Relaxed structures: Im-3m Cs(110) on P6/mmm Li3N(10-10)

4 cells of Cs(110) on 8 of Li3N(10-10), with [1-1-1] along [1-21-3]; the film is strained by +4.9% and −1.2% in the plane and −0.1% along its normal. The learned potential PET-MAD placed the film on the substrate, for up to three pairs of terminations. DFT then relaxed up to 6 Å on each side of the interface, with the rest of the substrate held and the rest of the film rigid, and the same atoms of each slab alone.

The interface (Cs12Li192N64), relaxed in r2SCAN+rVV10:
268
Lattice="3.6106 3.8532 0 -14.4424 15.4127 0 0 0 50.4" pbc="T T F"
Li 0.003 1.922 7.571
Li -3.608 5.775 7.571
Li 0.003 5.775 7.571
Li -7.218 9.628 7.571
Li -3.608 9.628 7.571
Li -10.829 13.482 7.571
Li -7.219 13.482 7.571
Li -10.829 17.335 7.571
N 1.805 1.925 8.624
Li -1.801 3.852 8.571
Li 1.809 3.852 8.571
N -1.806 5.778 8.624
N 1.805 5.778 8.624
Li -5.412 7.706 8.571
Li -1.801 7.706 8.571
N -5.417 9.631 8.624
N -1.806 9.631 8.624
Li -9.023 11.559 8.571
Li -5.412 11.559 8.571
N -9.027 13.484 8.624
N -5.417 13.484 8.624
Li -12.633 15.412 8.571
Li -9.023 15.412 8.571
N -9.027 17.337 8.624
Li -0.003 1.924 9.661
Li -3.614 5.777 9.661
Li -0.003 5.777 9.661
Li -7.224 9.63 9.661
Li -3.614 9.63 9.661
Li -10.835 13.483 9.661
Li -7.224 13.483 9.661
Li -10.835 17.337 9.661
Li 1.8 1.928 10.683
Li -1.811 5.781 10.683
Li 1.799 5.781 10.683
Li -5.422 9.635 10.683
Li -1.811 9.635 10.683
Li -9.032 13.488 10.683
Li -5.422 13.488 10.683
Li -9.032 17.341 10.683
Li 0.001 0.002 11.724
N -0.001 1.928 11.723
Li -3.61 3.855 11.724
Li 0.001 3.855 11.724
N -3.611 5.781 11.723
N -0.001 5.781 11.723
Li -7.221 7.708 11.724
Li -3.61 7.708 11.724
N -7.222 9.634 11.723
N -3.611 9.634 11.723
Li -10.831 11.561 11.724
Li -7.221 11.561 11.724
N -10.832 13.487 11.723
N -7.222 13.487 11.723
Li -10.831 15.414 11.724
N -10.832 17.34 11.723
Li -1.805 1.927 12.749
Li 1.805 1.927 12.749
Li -5.416 5.78 12.749
Li -1.805 5.78 12.749
Li -9.027 9.633 12.749
Li -5.416 9.633 12.749
Li -12.637 13.486 12.749
Li -9.027 13.486 12.749
Li 0 1.927 13.792
Li -3.611 5.78 13.792
Li 0 5.78 13.792
Li -7.221 9.633 13.792
Li -3.611 9.633 13.792
Li -10.832 13.486 13.792
Li -7.221 13.486 13.792
Li -10.832 17.339 13.792
N -1.805 1.927 14.834
N 1.805 1.927 14.834
Li -1.805 3.853 14.834
Li 1.805 3.853 14.834
N -5.416 5.78 14.834
N -1.805 5.78 14.834
Li -5.416 7.706 14.834
Li -1.805 7.706 14.834
N -9.027 9.633 14.834
N -5.416 9.633 14.834
Li -9.027 11.559 14.834
Li -5.416 11.56 14.834
N -12.637 13.486 14.834
N -9.027 13.486 14.834
Li -12.637 15.413 14.834
Li -9.027 15.413 14.834
Li 0 1.927 15.876
Li -3.611 5.78 15.876
Li 0 5.78 15.876
Li -7.221 9.633 15.876
Li -3.611 9.633 15.876
Li -10.832 13.486 15.876
Li -7.221 13.486 15.876
Li -10.832 17.339 15.876
Li -1.805 1.927 16.919
Li 1.805 1.927 16.919
Li -5.416 5.78 16.919
Li -1.805 5.78 16.919
Li -9.027 9.633 16.919
Li -5.416 9.633 16.919
Li -12.637 13.486 16.919
Li -9.027 13.486 16.919
Li 0 0 17.961
N 0 1.927 17.961
Li -3.611 3.853 17.961
Li 0 3.853 17.961
N -3.611 5.78 17.961
N 0 5.78 17.961
Li -7.221 7.706 17.961
Li -3.611 7.706 17.961
N -7.221 9.633 17.961
N -3.611 9.633 17.961
Li -10.832 11.559 17.961
Li -7.221 11.559 17.961
N -10.832 13.486 17.961
N -7.221 13.486 17.961
Li -10.832 15.413 17.961
N -10.832 17.339 17.961
Li -1.805 1.927 19.003
Li 1.805 1.927 19.003
Li -5.416 5.78 19.003
Li -1.805 5.78 19.003
Li -9.027 9.633 19.003
Li -5.416 9.633 19.003
Li -12.637 13.486 19.003
Li -9.027 13.486 19.003
Li 0 1.927 20.046
Li -3.611 5.78 20.046
Li 0 5.78 20.046
Li -7.221 9.633 20.046
Li -3.611 9.633 20.046
Li -10.832 13.486 20.046
Li -7.221 13.486 20.046
Li -10.832 17.339 20.046
N -1.805 1.927 21.088
N 1.805 1.927 21.088
Li -1.805 3.853 21.088
Li 1.805 3.853 21.088
N -5.416 5.78 21.088
N -1.805 5.78 21.088
Li -5.416 7.706 21.088
Li -1.805 7.706 21.088
N -9.027 9.633 21.088
N -5.416 9.633 21.088
Li -9.027 11.559 21.088
Li -5.416 11.56 21.088
N -12.637 13.486 21.088
N -9.027 13.486 21.088
Li -12.637 15.413 21.088
Li -9.027 15.413 21.088
Li 0 1.927 22.13
Li -3.611 5.78 22.13
Li 0 5.78 22.13
Li -7.221 9.633 22.13
Li -3.611 9.633 22.13
Li -10.832 13.486 22.13
Li -7.221 13.486 22.13
Li -10.832 17.339 22.13
Li -1.805 1.927 23.172
Li 1.805 1.927 23.172
Li -5.416 5.78 23.172
Li -1.805 5.78 23.172
Li -9.027 9.633 23.172
Li -5.416 9.633 23.172
Li -12.637 13.486 23.172
Li -9.027 13.486 23.172
Li 0 0 24.215
N 0 1.927 24.215
Li -3.611 3.853 24.215
Li 0 3.853 24.215
N -3.611 5.78 24.215
N 0 5.78 24.215
Li -7.221 7.706 24.215
Li -3.611 7.706 24.215
N -7.221 9.633 24.215
N -3.611 9.633 24.215
Li -10.832 11.559 24.215
Li -7.221 11.559 24.215
N -10.832 13.486 24.215
N -7.221 13.486 24.215
Li -10.832 15.413 24.215
N -10.832 17.339 24.215
Li -1.805 1.927 25.257
Li 1.805 1.927 25.257
Li -5.416 5.78 25.257
Li -1.805 5.78 25.257
Li -9.027 9.633 25.257
Li -5.416 9.633 25.257
Li -12.637 13.486 25.257
Li -9.027 13.486 25.257
Li 0 1.927 26.299
Li -3.611 5.78 26.299
Li 0 5.78 26.299
Li -7.221 9.633 26.299
Li -3.611 9.633 26.299
Li -10.832 13.486 26.299
Li -7.221 13.486 26.299
Li -10.832 17.339 26.299
N -1.805 1.934 27.34
N 1.804 1.933 27.339
Li -1.793 3.861 27.338
Li 1.793 3.859 27.338
N -5.415 5.787 27.338
N -1.804 5.788 27.338
Li -5.401 7.713 27.34
Li -1.813 7.714 27.334
N -9.027 9.639 27.34
N -5.415 9.64 27.342
Li -9.015 11.564 27.336
Li -5.43 11.565 27.338
N -12.638 13.492 27.34
N -9.028 13.491 27.341
Li -12.626 15.418 27.337
Li -9.04 15.418 27.34
Li -0.001 1.936 28.374
Li -3.607 5.801 28.372
Li 0.001 5.838 28.375
Li -7.218 9.633 28.375
Li -3.608 9.693 28.376
Li -10.835 13.491 28.374
Li -7.226 13.537 28.376
Li -10.834 17.391 28.374
Li -1.803 5.736 29.405
Li 1.805 5.738 29.407
Li -5.412 9.597 29.411
Li -1.802 9.581 29.401
Li -9.03 13.441 29.409
Li -5.417 13.453 29.399
Li -12.639 17.298 29.405
Li -9.03 17.301 29.406
N -3.604 5.773 30.445
N 0 1.917 30.457
Li -0.001 3.837 30.487
N 0.001 5.757 30.457
Li -3.593 7.695 30.486
N -7.223 9.624 30.457
N -3.603 9.613 30.462
Li -7.222 11.542 30.478
N -10.839 13.472 30.456
N -7.223 13.46 30.461
Li -10.847 15.393 30.485
N -10.837 17.312 30.453
Li -0.001 7.692 30.585
Li -3.613 11.545 30.591
Li -7.222 15.394 30.592
Li -10.83 19.248 30.591
Li 1.804 1.925 31.487
Li -5.387 5.814 31.48
Li -1.808 5.767 31.49
Li 1.805 5.771 31.49
Li -5.415 9.612 31.497
Li -9.039 13.493 31.493
Li -5.416 13.47 31.477
Li -9.041 17.301 31.489
Cs -7.279 11.572 34.412
Cs 0.005 3.842 34.51
Cs -3.329 7.957 34.513
Cs -11.052 15.321 34.521
Cs 3.376 3.729 38.765
Cs -2.942 4.693 38.765
Cs -5.65 9.509 38.765
Cs -8.358 14.326 38.765
Cs 0.218 4.21 43.109
Cs -2.49 9.026 43.109
Cs -8.808 9.989 43.109
Cs -11.516 14.806 43.109

The strained slab of Im-3m Cs(110) alone (Cs12), relaxed in r2SCAN+rVV10:
12
Lattice="3.6106 3.8532 0 -14.4424 15.4127 0 0 0 22.4" pbc="T T F"
Cs 0.252 4.579 6.837
Cs -2.41 9.405 6.832
Cs -8.738 10.363 6.846
Cs -11.444 15.179 6.852
Cs 3.361 3.983 11.223
Cs -2.957 4.946 11.223
Cs -5.665 9.762 11.223
Cs -8.373 14.579 11.223
Cs 0.203 4.463 15.568
Cs -2.505 9.28 15.568
Cs -8.823 10.243 15.568
Cs -11.531 15.059 15.568
